Relaxed surfaces of DyZrSn (I4/mmm)

Miller indices refer to the conventional cell with roughly a = 4.4 Å, c = 16.4 Å. A slab's termination, or an adsorbate's site, needn't be the most stable one. Unless it was free, the lattice is the bulk crystal's, which may come from another functional.

A (001) slab (4 Dy, 4 Sn and 4 Zr atoms, net moment 4.6 μB), relaxed in r2SCAN:
12
Lattice="4.3615 0 0 0 4.3615 0 0 0 29.3547" pbc="T T F"
Dy 0 0 7.834
Sn 2.181 2.181 8.305
Zr 2.181 0 10.53
Zr 0 2.181 10.53
Sn 2.181 2.181 12.722
Dy 0 0 13.448
Dy 2.181 2.181 15.906
Sn 0 0 16.632
Zr 2.181 0 18.825
Zr 0 2.181 18.825
Sn 0 0 21.049
Dy 2.181 2.181 21.52
